Relaxed crystal structures

Pt2Bi3Br2 (R-3m), relaxed in r2SCAN+D4:
{"group": "R-3m", "cell": {"a": 4.1, "c": 39.285}, "sites": [["Bi", "3a", 0, 0, 0], ["Bi", "6c", 0, 0, 0.4107], ["Pt", "6c", 0, 0, 0.2944], ["Br", "6c", 0, 0, 0.1284]]}

Rh2Bi3I2 (R-3m), relaxed in r2SCAN+D4:
{"group": "R-3m", "cell": {"a": 4.786, "c": 31.733}, "sites": [["Bi", "3a", 0, 0, 0], ["Bi", "6c", 0, 0, 0.393], ["Rh", "6c", 0, 0, 0.3014], ["I", "6c", 0, 0, 0.2137]]}

Rh2Bi3I2 (R-3m), relaxed in r2SCAN+D4:
{"group": "R-3m", "cell": {"a": 4.095, "c": 40.78}, "sites": [["Bi", "3a", 0, 0, 0], ["Bi", "6c", 0, 0, 0.403], ["Rh", "6c", 0, 0, 0.3016], ["I", "6c", 0, 0, 0.1258]]}

Cu2Bi3I2 (R-3m), relaxed in r2SCAN+rVV10:
{"group": "R-3m", "cell": {"a": 4.175, "c": 43.243}, "sites": [["Bi", "3a", 0, 0, 0], ["Bi", "6c", 0, 0, 0.3805], ["Cu", "6c", 0, 0, 0.4413], ["I", "6c", 0, 0, 0.2055]]}

Cu2Bi3I2 (R-3m), relaxed in vdW-DF-cx:
{"group": "R-3m", "cell": {"a": 4.126, "c": 43.693}, "sites": [["Bi", "3a", 0, 0, 0], ["Bi", "6c", 0, 0, 0.3816], ["Cu", "6c", 0, 0, 0.442], ["I", "6c", 0, 0, 0.2042]]}

Bi3Sb2Br2 (R-3m), relaxed in r2SCAN+D4:
{"group": "R-3m", "cell": {"a": 4.522, "c": 39.146}, "sites": [["Bi", "3a", 0, 0, 0], ["Bi", "6c", 0, 0, 0.4218], ["Sb", "6c", 0, 0, 0.2873], ["Br", "6c", 0, 0, 0.1307]]}

GeBi4Br2 (R-3m), relaxed in r2SCAN+D4:
{"group": "R-3m", "cell": {"a": 4.395, "c": 40.497}, "sites": [["Ge", "3a", 0, 0, 0], ["Bi", "6c", 0, 0, 0.4203], ["Bi", "6c", 0, 0, 0.2919], ["Br", "6c", 0, 0, 0.1307]]}

Bi3Sb2S2 (R-3m), relaxed in r2SCAN+rVV10:
{"group": "R-3m", "cell": {"a": 4.174, "c": 40.664}, "sites": [["Bi", "3a", 0, 0, 0], ["Bi", "6c", 0, 0, 0.4364], ["Sb", "6c", 0, 0, 0.2851], ["S", "6c", 0, 0, 0.1359]]}

Bi3Sb2Se2 (R-3m), relaxed in r2SCAN+D4:
{"group": "R-3m", "cell": {"a": 4.235, "c": 41.148}, "sites": [["Bi", "3a", 0, 0, 0], ["Bi", "6c", 0, 0, 0.4326], ["Sb", "6c", 0, 0, 0.2862], ["Se", "6c", 0, 0, 0.1366]]}
